Relaxed structures: Si0.90625Sn0.09375/Si0.1875Ge0.8125 on Ge(001)

Each layer is strained to the substrate's lattice, and an alloy is one quasirandom cell.

A superlattice of the two layers (Ge39Si54Sn3), relaxed in r2SCAN:
96
Lattice="7.9903 0 0 0 7.9903 0 0 0 33.0361" pbc="T T T"
Si 7.975 0 0.739
Si 4.008 3.992 0.738
Si 7.979 3.988 0.745
Si 4.011 7.987 0.732
Si 2.003 3.992 2.045
Si 2.003 7.986 2.007
Si 5.988 0 2.084
Si 5.988 3.987 2.083
Si 2.01 1.966 3.347
Si 1.999 6.015 3.329
Si 5.982 1.994 3.416
Si 5.99 5.987 3.418
Si 0.03 1.972 4.677
Si 3.966 1.973 4.734
Si 0.051 6.004 4.69
Si 3.943 6.003 4.7
Si 0.14 3.976 5.945
Si 0.029 0.004 6.042
Si 3.85 4.005 5.997
Si 3.97 7.963 6.09
Sn 6.013 4.078 7.348
Si 6.02 7.91 7.346
Si 1.974 0.013 7.448
Si 1.968 3.975 7.44
Si 1.881 5.993 8.73
Si 1.987 1.993 8.847
Si 6.125 6.119 8.832
Sn 5.985 1.888 8.955
Si 0.038 6.024 10.221
Sn 3.973 6.017 10.218
Si 0.139 1.987 10.33
Si 3.843 1.983 10.34
Si 0.028 4.019 11.59
Si 0.057 7.983 11.628
Si 3.941 0.097 11.73
Si 3.965 3.907 11.689
Si 6.012 0.024 12.938
Si 6.01 3.978 12.933
Si 1.977 4.005 12.999
Si 1.977 7.989 13.04
Si 1.969 2.005 14.334
Si 6.021 2.001 14.285
Si 1.996 5.992 14.33
Si 5.991 5.996 14.254
Si 4.011 1.999 15.601
Si 7.972 1.999 15.644
Si 4.007 5.997 15.612
Si 7.975 5.997 15.608
Ge 4.027 0.005 16.993
Ge 4.007 3.996 16.971
Ge 7.976 4.006 16.977
Ge 7.956 7.985 16.998
Ge 1.993 0.025 18.401
Ge 1.993 3.973 18.389
Ge 5.994 4.026 18.41
Si 5.995 7.965 18.403
Si 1.987 2.005 19.785
Ge 6.002 1.971 19.765
Ge 1.991 5.988 19.792
Si 5.998 6.023 19.77
Ge 3.974 2.001 21.149
Ge 0.021 2 21.197
Ge 4.029 5.995 21.157
Ge 7.955 5.995 21.197
Si 0.001 0.002 22.562
Ge 3.994 0.004 22.566
Ge 4.026 3.995 22.583
Si 7.961 3.997 22.58
Ge 6.024 0.006 23.95
Ge 1.968 4 23.954
Si 6.023 3.991 23.951
Ge 1.966 7.987 23.952
Ge 6.006 2.027 25.349
Ge 6.007 5.965 25.348
Ge 1.987 1.993 25.38
Ge 1.988 5.997 25.379
Ge 4.01 1.996 26.777
Ge 7.978 1.996 26.802
Ge 4.001 5.991 26.775
Ge 7.988 5.991 26.801
Ge 0.003 3.993 28.214
Ge 3.994 3.994 28.197
Ge 4.029 7.987 28.213
Ge 7.958 7.988 28.23
Ge 2.002 0.025 29.623
Ge 2.002 3.965 29.634
Ge 5.991 4.021 29.62
Si 5.99 7.961 29.625
Si 2.001 1.992 31.022
Ge 5.992 1.971 30.983
Ge 2 5.993 31.022
Si 5.993 6.013 30.988
Ge 0.014 1.992 32.402
Ge 3.983 1.992 32.403
Ge 4.036 5.992 32.403
Ge 7.952 5.992 32.408
